Relaxed structures from a DFT study of these cases:
- an O vacancy near the interface of amorphous Al2O3 on bixbyite In2O3(001)
- an O vacancy with added H near the interface of amorphous Al2O3 on bixbyite In2O3(001)

They can include metastable forms and reference structures, such as a clean host or a free molecule. Learned potentials proposed many of the starting structures, and made any amorphous part.

A periodic cell (Al44HIn48O137, charge +1), relaxed in r2SCAN:
230
Lattice="10.1571 0 0 0 10.1571 0 0 0 26.5713" pbc="T T T"
O 9.596 3.166 0.011
O 6.578 4 0.146
O 1.972 4.518 0.199
O 3.877 9.395 0.333
In 2.651 7.712 0.928
In 0.107 4.925 1.04
In 7.598 7.704 1.148
In 0.212 9.789 1.083
In 7.889 2.658 1.161
In 2.72 2.79 1.187
In 5.308 5.384 1.188
In 5.266 0.521 1.265
O 9.315 1.205 2.118
O 1.185 6.406 2.131
O 6.309 9.062 2.135
O 4.202 4 2.229
O 3.99 6.754 2.301
O 1.717 9.122 2.416
O 3.647 1.316 2.535
O 8.76 4.122 2.492
O 6.756 6.293 2.508
O 9.064 8.624 2.469
O 6.493 1.704 2.642
O 1.377 3.606 2.646
In 7.822 0.095 3.33
In 2.647 5.222 3.297
In 0.475 7.734 3.644
In 5.494 7.727 3.646
In 9.978 2.67 3.678
In 4.906 2.66 3.756
In 2.644 0.145 3.976
In 7.776 5.211 4.044
O 3.994 8.716 4.742
O 1.338 1.7 4.834
O 6.424 3.67 4.84
O 9.088 6.802 4.801
O 8.727 1.263 4.88
O 3.643 4.136 4.904
O 1.721 6.342 4.873
O 6.773 9.18 4.853
O 6.305 6.431 5.234
O 1.23 9.108 5.207
O 4.081 1.334 5.277
O 9.19 4.023 5.267
In 0.138 0.497 6.218
In 2.671 2.713 6.215
In 7.758 2.692 6.226
In 5.2 4.9 6.231
In 0.137 5.588 6.207
In 2.654 7.783 6.193
In 7.737 7.778 6.199
In 5.223 9.973 6.184
O 6.31 1.372 7.212
O 1.25 4.061 7.202
O 4.08 6.452 7.183
O 9.157 9.132 7.178
O 3.624 9.231 7.526
O 1.694 1.308 7.582
O 6.774 4.123 7.586
O 8.712 6.361 7.555
O 1.319 6.831 7.638
O 6.402 8.77 7.621
O 9.092 1.741 7.658
O 4.003 3.679 7.684
In 7.726 0.191 8.407
In 2.66 5.267 8.415
In 0.469 2.735 8.747
In 4.837 7.832 8.706
In 9.93 7.801 8.731
In 5.557 2.731 8.793
In 2.693 0.226 9.081
In 7.744 5.243 9.089
O 6.385 6.836 9.79
O 1.312 8.816 9.835
O 9.079 3.665 9.912
O 3.606 6.452 9.935
O 8.704 9.246 9.935
O 6.781 1.32 10.004
O 4.008 1.792 9.962
O 1.663 4.176 9.974
O 9.145 6.455 10.318
O 4.095 9.218 10.308
O 1.246 1.423 10.354
O 6.33 4.078 10.396
In 5.199 5.712 11.233
In 7.677 7.804 11.215
In 2.665 7.898 11.24
In 0.129 10.032 11.243
In 7.773 2.717 11.339
In 2.635 2.765 11.328
In 0.086 4.91 11.292
In 5.185 0.583 11.366
O 3.948 4.267 12.124
O 1.22 6.483 12.211
O 6.295 9.159 12.212
O 9.222 1.374 12.412
O 6.704 6.454 12.604
O 9.104 8.713 12.57
O 1.684 9.273 12.617
O 8.725 4.154 12.733
O 3.951 7.001 12.708
O 6.49 1.701 12.8
O 1.326 3.757 12.794
O 3.708 1.571 12.855
In 7.809 0.024 13.402
In 2.656 5.428 13.399
In 5.072 3.279 13.661
In 0.343 7.694 13.668
In 9.994 2.796 13.897
In 5.46 7.856 13.892
In 2.589 0.256 14.148
In 7.398 5.156 14.159
H 6.192 1.455 14.288
O 7.049 8.88 14.846
O 4.295 9.404 14.839
O 8.854 6.67 14.902
O 1.061 1.493 15.035
O 1.741 6.657 15.105
O 3.436 4.644 15.175
O 8.696 0.84 15.292
O 6.09 1.553 15.29
O 5.824 6.191 15.348
O 0.973 9.084 15.258
O 8.7 3.538 15.533
Al 7.958 7.863 15.881
Al 0.034 0.242 16.018
Al 4.818 0.443 16.026
Al 7.684 2.108 15.962
O 3.356 1.37 16.198
O 1.125 3.832 16.23
Al 4.749 5.154 16.3
Al 2.112 5.335 16.342
Al 0.898 7.683 16.409
Al 1.869 2.209 16.683
Al 9.721 4.573 16.885
O 9.334 8.594 16.851
O 5.189 3.715 17.157
O 0.522 6.081 17.162
O 7.019 7.615 17.339
O 5.67 10.087 17.449
O 0.655 1.038 17.51
O 8.026 4.95 17.512
O 3.466 5.84 17.461
O 7.519 2.035 17.68
O 1.314 8.447 17.994
Al 5.864 8.518 18.342
O 2.447 2.923 18.352
Al 7.474 6.308 18.404
Al 4.25 3.193 18.508
O 9.842 3.749 18.54
Al 8.059 3.47 18.593
Al 9.753 8.249 18.585
Al 6.538 0.903 18.741
O 4.206 8.124 18.728
Al 3.958 6.311 19.25
O 5.945 6.361 19.193
Al 2.611 8.642 19.164
Al 0.795 0.7 19.28
O 4.991 1.752 19.39
Al 1.177 3.52 19.518
O 8.784 7.012 19.457
O 6.836 9.416 19.512
O 2.474 0.172 19.677
O 4.241 4.485 19.726
O 9.687 9.618 19.67
O 6.888 3.88 19.768
O 2.279 7.138 20.006
O 7.691 1.437 20.11
O 0.407 2.09 20.296
Al 5.927 5.235 20.646
O 1.875 4.654 20.665
Al 8.156 9.897 20.738
Al 3.976 0.944 20.77
Al 6.515 2.549 21.001
O 4.454 6.354 21.158
Al 8.519 6.823 21.292
Al 1.611 6.273 21.401
O 3.107 2.348 21.515
Al 3.647 4.123 21.494
Al 9.37 2.255 21.69
O 7.292 5.696 21.695
O 5.585 1.169 21.767
O 5.463 3.894 21.837
O 7.825 8.403 21.802
O 3.756 9.458 21.751
O 10.044 6.156 21.916
O 9.143 0.525 22.09
O 7.837 2.973 22.123
Al 4.039 7.694 22.207
O 0.261 3.383 22.596
O 2.382 7.276 22.696
O 1.482 0.906 22.958
Al 1.933 2.764 22.953
Al 6.945 4.19 23.134
O 2.869 4.395 23.085
Al 2.941 10.113 23.18
Al 0.008 0.022 23.44
Al 9.979 4.968 23.363
Al 6.925 8.291 23.39
Al 5.721 1.153 23.521
O 5.22 7.733 23.529
O 0.124 8.503 23.926
O 6.89 10 24.027
O 4.087 0.894 24.12
O 8.455 4.683 24.139
O 6.188 2.697 24.189
O 6.134 5.373 24.164
O 7.97 7.356 24.421
O 0.918 5.818 24.472
Al 1.766 7.597 24.459
O 2.531 9.246 24.601
O 1.718 2.979 24.718
O 9.494 0.996 24.814
Al 4.87 6.336 24.915
Al 2.452 4.761 25.039
Al 7.512 5.776 25.266
O 3.158 6.73 25.316
Al 7.922 0.324 25.417
Al 9.465 7.748 25.402
Al 0.47 2.166 25.632
O 4.242 4.575 25.581
Al 3.216 0.391 25.746
Al 5.352 3.196 25.661
O 6.071 6.731 26.285
O 0.901 8.018 26.295
O 8.62 9.111 26.322
O 4.241 1.934 26.44
O 6.931 1.159 26.538
O 8.819 6.311 26.527
O 1.59 1.059 26.562

A periodic cell (Al44HIn48O137, charge +1), relaxed in r2SCAN:
230
Lattice="10.1571 0 0 0 10.1571 0 0 0 26.5713" pbc="T T T"
O 9.6 3.167 0.006
O 6.586 4.005 0.138
O 1.975 4.517 0.197
O 3.882 9.391 0.335
In 2.655 7.709 0.929
In 0.113 4.926 1.038
In 7.605 7.704 1.146
In 0.217 9.784 1.082
In 7.895 2.659 1.158
In 2.727 2.792 1.186
In 5.317 5.385 1.19
In 5.272 0.521 1.265
O 9.323 1.206 2.109
O 1.192 6.407 2.132
O 6.317 9.064 2.131
O 4.21 4.001 2.224
O 3.999 6.756 2.302
O 1.726 9.124 2.415
O 3.655 1.319 2.532
O 8.768 4.125 2.486
O 6.765 6.295 2.504
O 9.072 8.623 2.468
O 6.502 1.707 2.637
O 1.387 3.611 2.643
In 7.833 0.1 3.326
In 2.655 5.227 3.298
In 0.487 7.74 3.647
In 5.503 7.734 3.644
In 9.989 2.675 3.672
In 4.92 2.665 3.753
In 2.654 0.151 3.974
In 7.793 5.221 4.04
O 4.004 8.723 4.742
O 1.351 1.711 4.83
O 6.44 3.684 4.824
O 9.102 6.811 4.802
O 6.784 9.187 4.846
O 8.744 1.272 4.869
O 3.657 4.146 4.896
O 1.735 6.352 4.878
O 6.319 6.445 5.226
O 1.243 9.117 5.207
O 4.088 1.341 5.27
O 9.213 4.037 5.26
In 0.154 0.511 6.214
In 2.686 2.724 6.208
In 7.78 2.71 6.214
In 5.215 4.917 6.218
In 0.153 5.6 6.216
In 2.667 7.795 6.201
In 7.75 7.79 6.193
In 5.231 9.98 6.18
O 6.331 1.386 7.163
O 1.272 4.075 7.205
O 4.1 6.466 7.19
O 9.175 9.143 7.173
O 3.636 9.241 7.532
O 1.714 1.317 7.58
O 9.119 1.757 7.644
O 6.798 4.153 7.562
O 8.728 6.388 7.557
O 6.413 8.775 7.616
O 4.021 3.695 7.663
O 1.333 6.844 7.65
In 7.749 0.199 8.376
In 2.685 5.278 8.415
In 0.506 2.74 8.748
In 4.854 7.843 8.72
In 9.94 7.823 8.743
In 5.58 2.75 8.75
In 2.69 0.233 9.089
In 7.747 5.291 9.083
O 6.396 6.875 9.834
O 6.805 1.344 9.911
O 4.015 1.823 9.929
O 9.12 3.716 9.861
O 1.312 8.834 9.854
O 8.715 9.273 9.942
O 1.718 4.18 9.987
O 3.627 6.445 9.954
O 6.356 4.116 10.348
O 9.155 6.49 10.338
O 4.095 9.226 10.307
O 1.263 1.439 10.377
In 7.828 2.746 11.247
In 2.662 7.902 11.241
In 5.202 0.628 11.292
In 0.131 4.935 11.27
In 5.215 5.691 11.259
In 7.695 7.853 11.251
In 0.113 10.064 11.279
In 2.692 2.778 11.359
O 1.244 6.483 12.229
O 6.283 9.23 12.203
O 4.07 4.211 12.251
O 9.211 1.415 12.426
O 6.505 1.809 12.583
O 9.052 8.801 12.637
O 1.675 9.272 12.626
O 8.784 4.192 12.678
O 6.677 6.514 12.652
O 3.941 6.995 12.707
O 3.731 1.524 12.848
O 1.365 3.759 12.793
In 2.697 5.397 13.415
In 7.679 0.18 13.46
In 0.325 7.716 13.642
In 5.23 3.041 13.748
In 5.419 7.975 13.796
In 10.005 2.819 13.884
In 7.412 5.096 14.084
In 2.583 0.265 14.157
O 7.001 8.883 14.845
O 4.279 9.422 14.849
O 8.804 6.68 14.89
O 1.045 1.498 15.032
O 1.726 6.656 15.108
O 6.067 1.631 15.239
O 3.361 4.587 15.215
O 8.662 0.821 15.323
O 0.931 9.084 15.261
O 8.712 3.51 15.53
O 5.516 6.314 15.524
Al 8.018 7.948 15.848
Al 7.614 2.105 15.939
Al 0.023 0.269 16.012
Al 4.872 0.524 15.967
O 3.353 1.384 16.175
H 5.956 6.852 16.22
O 1.089 3.815 16.263
Al 2.033 5.33 16.346
Al 4.592 5.037 16.38
Al 0.888 7.684 16.398
Al 1.866 2.203 16.685
Al 9.676 4.548 16.875
O 9.313 8.612 16.888
O 0.451 6.084 17.136
O 5.157 3.661 17.212
O 6.96 7.563 17.243
O 5.663 10.09 17.421
O 0.659 1.026 17.513
O 7.98 4.931 17.497
O 3.365 5.774 17.521
O 7.524 2.025 17.678
O 1.319 8.42 17.985
Al 5.843 8.531 18.306
O 2.424 2.89 18.378
Al 7.471 6.301 18.391
Al 4.218 3.143 18.559
Al 8.035 3.458 18.589
O 9.812 3.766 18.557
Al 9.771 8.239 18.596
Al 6.543 0.89 18.72
O 4.199 8.096 18.702
O 5.934 6.33 19.159
Al 2.611 8.633 19.153
Al 0.801 0.699 19.283
Al 3.928 6.29 19.269
O 4.983 1.711 19.406
O 8.764 7.013 19.439
Al 1.151 3.521 19.522
O 6.868 9.381 19.456
O 2.476 0.156 19.679
O 4.232 4.461 19.75
O 9.708 9.603 19.684
O 6.869 3.849 19.771
O 2.273 7.14 20.015
O 7.672 1.404 20.114
O 0.394 2.084 20.297
Al 5.92 5.214 20.633
O 1.864 4.651 20.667
Al 8.161 9.881 20.729
Al 3.974 0.921 20.785
Al 6.51 2.524 21.007
O 4.463 6.36 21.145
Al 8.507 6.814 21.285
Al 1.604 6.267 21.407
O 3.104 2.33 21.523
Al 3.645 4.099 21.507
Al 9.368 2.243 21.698
O 7.286 5.683 21.676
O 5.58 1.15 21.78
O 5.461 3.881 21.846
O 7.812 8.394 21.793
O 3.751 9.446 21.758
O 10.034 6.154 21.911
O 9.14 0.512 22.092
O 7.834 2.959 22.122
Al 4.038 7.684 22.209
O 0.258 3.374 22.6
O 2.383 7.263 22.7
O 1.48 0.895 22.961
Al 1.928 2.752 22.959
Al 6.939 4.177 23.133
O 2.865 4.384 23.087
Al 2.938 10.103 23.188
Al 0.005 0.012 23.442
Al 9.974 4.962 23.361
Al 6.923 8.284 23.391
Al 5.72 1.141 23.532
O 5.219 7.726 23.529
O 0.124 8.493 23.925
O 6.89 9.99 24.033
O 4.084 0.885 24.126
O 8.45 4.674 24.134
O 6.188 2.688 24.191
O 6.133 5.367 24.158
O 7.971 7.346 24.416
O 0.916 5.809 24.468
Al 1.765 7.588 24.464
O 2.53 9.237 24.608
O 1.721 2.969 24.721
O 9.495 0.989 24.814
Al 4.87 6.328 24.915
Al 2.453 4.754 25.038
Al 7.509 5.765 25.266
O 3.158 6.722 25.316
Al 7.925 0.319 25.419
Al 9.465 7.739 25.4
Al 0.472 2.159 25.634
O 4.244 4.569 25.577
Al 5.355 3.193 25.662
Al 3.216 0.386 25.75
O 6.072 6.728 26.28
O 0.901 8.007 26.294
O 8.623 9.104 26.319
O 4.244 1.931 26.44
O 6.935 1.159 26.537
O 8.82 6.306 26.523
O 1.592 1.053 26.563

A periodic cell (Al44HIn48O137, charge +2, net moment 1 μB), relaxed in r2SCAN:
230
Lattice="10.1571 0 0 0 10.1571 0 0 0 26.5713" pbc="T T T"
O 1.598 1.057 -0.002
O 9.607 3.175 0.012
O 6.603 4.016 0.132
O 1.985 4.526 0.207
O 3.887 9.395 0.332
In 2.66 7.716 0.936
In 0.119 4.931 1.044
In 0.222 9.791 1.089
In 7.9 2.665 1.162
In 2.733 2.794 1.19
In 5.321 5.386 1.189
In 7.611 7.707 1.152
In 5.277 0.521 1.265
O 9.324 1.209 2.114
O 1.197 6.41 2.136
O 6.321 9.065 2.135
O 4.218 4 2.229
O 4.003 6.756 2.303
O 1.729 9.124 2.419
O 3.66 1.317 2.535
O 8.774 4.126 2.493
O 6.768 6.295 2.509
O 9.076 8.626 2.473
O 6.506 1.708 2.638
O 1.392 3.61 2.648
In 7.833 0.099 3.327
In 2.66 5.224 3.296
In 0.487 7.736 3.647
In 5.506 7.728 3.643
In 9.992 2.672 3.673
In 4.92 2.659 3.754
In 2.658 0.145 3.974
In 7.791 5.214 4.041
O 4.006 8.714 4.745
O 1.35 1.702 4.833
O 6.438 3.674 4.835
O 9.103 6.802 4.806
O 8.742 1.264 4.877
O 3.655 4.138 4.904
O 1.735 6.341 4.88
O 6.787 9.182 4.852
O 6.317 6.435 5.233
O 1.246 9.108 5.21
O 4.091 1.333 5.277
O 9.208 4.026 5.267
In 0.151 0.499 6.208
In 2.683 2.713 6.206
In 7.776 2.697 6.213
In 5.214 4.903 6.219
In 0.154 5.587 6.207
In 2.668 7.781 6.192
In 7.75 7.779 6.19
In 5.232 9.968 6.177
O 6.326 1.371 7.187
O 1.264 4.061 7.213
O 4.097 6.447 7.195
O 9.175 9.133 7.176
O 3.638 9.222 7.532
O 1.707 1.306 7.583
O 6.792 4.13 7.578
O 8.729 6.371 7.561
O 6.416 8.762 7.623
O 9.107 1.746 7.655
O 4.015 3.677 7.676
O 1.338 6.829 7.65
In 7.745 0.187 8.376
In 2.68 5.261 8.409
In 0.488 2.729 8.741
In 4.856 7.816 8.705
In 9.944 7.805 8.726
In 5.572 2.728 8.755
In 2.688 0.209 9.072
In 7.751 5.264 9.079
O 6.394 6.844 9.828
O 9.109 3.688 9.906
O 1.314 8.81 9.854
O 8.712 9.254 9.936
O 6.801 1.318 9.954
O 4.016 1.793 9.952
O 1.704 4.17 9.993
O 3.631 6.409 9.967
O 9.16 6.469 10.336
O 4.094 9.194 10.298
O 1.251 1.419 10.365
O 6.344 4.087 10.368
In 7.696 7.827 11.22
In 2.672 7.873 11.231
In 0.113 10.041 11.248
In 5.209 0.566 11.278
In 7.789 2.737 11.283
In 2.658 2.756 11.324
In 0.116 4.92 11.277
In 5.223 5.672 11.259
O 1.246 6.46 12.237
O 6.284 9.178 12.214
O 4.069 4.177 12.268
O 9.204 1.402 12.415
O 6.724 6.462 12.632
O 9.064 8.771 12.613
O 1.67 9.24 12.618
O 6.479 1.777 12.676
O 8.743 4.186 12.741
O 3.963 6.975 12.72
O 3.654 1.46 12.834
O 1.356 3.742 12.797
In 7.722 0.122 13.411
In 2.694 5.39 13.413
In 0.352 7.725 13.636
In 5.02 2.895 13.701
In 10.002 2.79 13.885
In 5.46 7.885 13.859
In 2.545 0.197 14.171
In 7.555 5.259 14.164
O 4.295 9.432 14.847
O 8.894 6.784 14.936
O 6.994 8.932 14.858
O 1.038 1.472 15.054
O 1.77 6.649 15.121
O 3.43 4.591 15.209
O 8.653 0.858 15.296
O 5.861 6.08 15.293
O 0.945 9.078 15.268
O 5.949 1.865 15.435
O 8.67 3.579 15.502
Al 7.647 2.135 15.935
Al 7.959 7.968 15.893
Al 10.14 0.227 16.048
Al 4.848 0.501 15.998
O 3.364 1.415 16.231
O 1.097 3.817 16.245
Al 4.698 5.226 16.271
Al 2.082 5.318 16.349
Al 0.889 7.667 16.397
H 5.36 2.97 16.563
Al 1.833 2.189 16.691
Al 9.699 4.561 16.911
O 9.3 8.695 16.879
O 5.092 3.696 17.183
O 0.492 6.074 17.15
O 6.994 7.596 17.303
O 5.699 10.098 17.413
O 0.631 1.035 17.528
O 8 4.923 17.53
O 3.472 5.823 17.463
O 7.504 2.068 17.669
O 1.299 8.427 17.985
Al 5.861 8.535 18.314
O 2.393 2.918 18.379
Al 7.473 6.312 18.395
Al 4.146 3.137 18.62
Al 8.068 3.447 18.643
O 9.835 3.764 18.572
Al 9.742 8.282 18.593
Al 6.547 0.901 18.729
O 4.205 8.132 18.703
Al 2.605 8.645 19.147
O 5.931 6.334 19.163
Al 0.79 0.713 19.305
Al 3.962 6.331 19.274
O 4.959 1.714 19.367
O 8.775 7.029 19.439
O 6.844 9.414 19.49
Al 1.151 3.534 19.569
O 2.465 0.167 19.675
O 4.224 4.487 19.726
O 9.691 9.63 19.695
O 6.846 3.863 19.759
O 2.296 7.138 19.996
O 7.679 1.446 20.091
O 0.393 2.097 20.322
Al 5.936 5.239 20.65
O 1.879 4.67 20.687
Al 8.15 9.908 20.748
Al 3.979 0.926 20.792
Al 6.527 2.554 21.02
O 4.472 6.366 21.153
Al 8.523 6.839 21.289
Al 1.611 6.295 21.405
O 3.112 2.354 21.499
Al 3.654 4.128 21.521
Al 9.393 2.261 21.741
O 7.307 5.698 21.67
O 5.594 1.172 21.764
O 5.468 3.901 21.839
O 7.818 8.412 21.799
O 3.76 9.46 21.755
O 10.046 6.172 21.911
O 9.134 0.532 22.104
O 7.852 2.987 22.119
Al 4.051 7.697 22.218
O 0.282 3.398 22.614
O 2.391 7.283 22.694
O 1.484 0.908 22.949
Al 1.951 2.764 22.977
O 2.893 4.385 23.105
Al 6.953 4.188 23.152
Al 2.937 10.109 23.188
Al 0.012 0.02 23.449
Al 9.985 4.984 23.371
Al 6.933 8.297 23.401
Al 5.723 1.152 23.528
O 5.229 7.741 23.533
O 0.131 8.502 23.925
O 6.896 10.006 24.031
O 4.083 0.903 24.112
O 8.461 4.686 24.14
O 6.193 2.702 24.183
O 6.142 5.384 24.156
O 7.98 7.355 24.421
O 0.933 5.821 24.47
Al 1.772 7.598 24.473
O 2.535 9.249 24.608
O 1.735 2.974 24.733
O 9.502 1.003 24.814
Al 4.88 6.338 24.924
Al 2.469 4.766 25.052
Al 7.516 5.774 25.278
O 3.169 6.728 25.312
Al 7.931 0.331 25.422
Al 9.471 7.751 25.407
Al 0.481 2.168 25.644
O 4.261 4.578 25.592
Al 5.367 3.195 25.669
Al 3.222 0.397 25.754
O 6.082 6.736 26.285
O 0.912 8.014 26.293
O 8.629 9.118 26.323
O 4.25 1.935 26.438
O 6.933 1.176 26.531
O 8.829 6.316 26.529

A periodic cell (Al44HIn48O137, charge +3), relaxed in r2SCAN:
230
Lattice="10.1571 0 0 0 10.1571 0 0 0 26.5713" pbc="T T T"
O 1.6 1.058 0
O 9.613 3.18 0.018
O 6.612 4.021 0.13
O 1.993 4.542 0.213
O 3.888 9.397 0.334
In 2.659 7.725 0.942
In 0.121 4.938 1.045
In 0.222 9.799 1.091
In 7.903 2.671 1.163
In 2.735 2.802 1.188
In 5.321 5.389 1.184
In 7.612 7.711 1.151
In 5.278 0.526 1.266
O 9.323 1.216 2.121
O 1.193 6.418 2.143
O 6.322 9.071 2.137
O 4.218 4.008 2.233
O 4.001 6.762 2.304
O 1.725 9.132 2.425
O 3.659 1.324 2.538
O 8.773 4.134 2.498
O 6.763 6.303 2.51
O 9.072 8.634 2.476
O 6.504 1.717 2.641
O 1.393 3.614 2.65
In 7.829 0.107 3.326
In 2.657 5.232 3.293
In 0.481 7.745 3.647
In 5.498 7.738 3.636
In 9.988 2.683 3.67
In 4.917 2.666 3.753
In 2.651 0.157 3.973
In 7.785 5.225 4.038
O 1.341 1.713 4.84
O 6.428 3.687 4.842
O 9.096 6.815 4.813
O 4.002 8.725 4.752
O 8.732 1.276 4.883
O 3.646 4.15 4.91
O 1.73 6.348 4.887
O 6.778 9.199 4.858
O 6.309 6.45 5.237
O 1.238 9.119 5.216
O 4.082 1.347 5.285
O 9.2 4.038 5.274
In 0.138 0.51 6.202
In 2.67 2.727 6.204
In 7.764 2.71 6.208
In 5.203 4.919 6.213
In 0.146 5.6 6.202
In 2.661 7.792 6.187
In 7.739 7.795 6.185
In 5.221 9.979 6.173
O 6.309 1.386 7.202
O 1.248 4.076 7.229
O 4.09 6.461 7.21
O 9.16 9.152 7.181
O 3.626 9.233 7.543
O 1.685 1.325 7.593
O 6.779 4.146 7.587
O 8.719 6.389 7.569
O 6.405 8.776 7.635
O 9.083 1.764 7.666
O 3.997 3.692 7.683
O 1.333 6.844 7.659
In 7.725 0.209 8.374
In 2.669 5.275 8.404
In 0.458 2.748 8.737
In 5.555 2.747 8.745
In 4.843 7.832 8.706
In 9.934 7.824 8.712
In 2.665 0.219 9.065
In 7.74 5.286 9.075
O 6.375 6.865 9.85
O 9.086 3.708 9.933
O 1.292 8.825 9.867
O 8.694 9.282 9.931
O 6.776 1.343 9.986
O 3.99 1.821 9.956
O 1.69 4.196 10.01
O 3.617 6.405 9.989
O 9.152 6.497 10.349
O 4.068 9.21 10.314
O 1.221 1.438 10.37
O 6.322 4.117 10.369
In 2.651 7.876 11.222
In 7.684 7.865 11.199
In 0.079 10.068 11.234
In 5.174 0.607 11.272
In 2.626 2.772 11.307
In 7.732 2.779 11.303
In 0.103 4.941 11.273
In 5.217 5.678 11.268
O 6.266 9.236 12.206
O 4.108 4.15 12.34
O 1.23 6.463 12.277
O 9.147 1.442 12.402
O 6.75 6.491 12.649
O 9.024 8.819 12.613
O 1.633 9.229 12.625
O 3.97 6.966 12.714
O 3.544 1.408 12.817
O 6.378 1.903 12.75
O 1.356 3.742 12.816
O 8.742 4.218 12.765
In 7.677 0.182 13.399
In 2.701 5.387 13.418
In 0.319 7.769 13.616
In 4.753 2.796 13.821
In 5.47 7.909 13.799
In 10.006 2.764 13.891
In 2.504 0.14 14.196
In 7.717 5.374 14.174
O 6.959 8.953 14.842
O 4.289 9.406 14.828
O 8.957 6.902 14.992
O 1.004 1.401 15.06
O 1.936 6.565 15.133
O 3.536 4.393 15.157
O 5.942 5.791 15.214
O 8.636 0.891 15.26
O 0.908 8.992 15.315
O 5.917 1.914 15.427
O 8.659 3.609 15.469
Al 7.64 2.163 15.918
Al 7.962 8.081 15.923
Al 4.858 0.465 15.984
Al 10.089 0.188 16.092
O 3.364 1.39 16.149
O 1.107 3.747 16.205
Al 4.759 5.103 16.273
Al 2.137 5.201 16.341
Al 1.063 7.562 16.385
H 5.392 2.889 16.626
Al 1.833 2.132 16.695
Al 9.722 4.52 16.921
O 9.155 8.914 16.953
O 0.552 6.007 17.097
O 5.12 3.621 17.233
O 6.95 7.539 17.238
O 3.52 5.749 17.407
O 5.717 10.078 17.388
O 0.647 1.01 17.543
O 8.033 4.893 17.536
O 7.511 2.057 17.646
O 1.267 8.386 17.959
Al 5.863 8.501 18.303
O 2.409 2.9 18.362
Al 7.479 6.292 18.367
O 9.861 3.722 18.561
O 4.19 8.107 18.638
Al 9.701 8.342 18.567
Al 6.56 0.88 18.717
Al 4.155 3.111 18.663
Al 8.087 3.41 18.662
O 5.938 6.328 19.139
Al 2.594 8.619 19.126
Al 0.803 0.708 19.334
Al 3.981 6.318 19.273
O 4.963 1.671 19.359
O 8.773 7.046 19.39
O 6.862 9.393 19.463
Al 1.173 3.517 19.579
O 2.47 0.138 19.658
O 6.847 3.853 19.749
O 4.231 4.483 19.731
O 9.715 9.63 19.729
O 2.314 7.104 19.96
O 7.687 1.444 20.067
O 0.409 2.094 20.339
Al 5.954 5.242 20.65
O 1.894 4.658 20.686
Al 4.006 0.908 20.803
Al 8.16 9.913 20.758
Al 6.548 2.552 21.024
O 4.501 6.385 21.134
Al 8.538 6.85 21.264
Al 1.623 6.289 21.391
O 3.13 2.343 21.484
Al 3.672 4.113 21.529
O 7.331 5.705 21.642
O 5.622 1.167 21.763
Al 9.421 2.265 21.771
O 5.486 3.901 21.836
O 7.827 8.416 21.789
O 3.772 9.46 21.753
O 10.057 6.176 21.887
O 9.136 0.539 22.112
O 7.873 2.991 22.112
Al 4.068 7.696 22.22
O 0.304 3.41 22.622
O 2.403 7.282 22.672
O 1.49 0.913 22.947
Al 1.968 2.765 22.992
O 2.917 4.374 23.107
Al 6.965 4.175 23.165
Al 2.943 10.11 23.186
Al 9.991 4.997 23.365
Al 6.948 8.295 23.401
Al 0.019 0.021 23.456
Al 5.734 1.147 23.533
O 5.243 7.742 23.53
O 0.141 8.502 23.922
O 6.907 10.004 24.032
O 4.088 0.909 24.105
O 8.472 4.684 24.137
O 6.153 5.385 24.149
O 6.204 2.7 24.182
O 7.995 7.352 24.417
O 0.943 5.827 24.458
Al 1.78 7.596 24.465
O 2.545 9.247 24.604
O 1.748 2.978 24.745
O 9.509 1.009 24.815
Al 4.892 6.337 24.921
Al 2.481 4.777 25.06
Al 7.526 5.775 25.279
O 3.177 6.72 25.291
Al 7.938 0.334 25.426
Al 9.481 7.752 25.409
Al 0.486 2.174 25.648
O 4.273 4.579 25.599
Al 5.376 3.192 25.672
Al 3.224 0.398 25.754
O 6.091 6.737 26.282
O 0.923 8.014 26.291
O 8.638 9.12 26.324
O 4.253 1.935 26.438
O 6.936 1.18 26.531
O 8.836 6.319 26.53
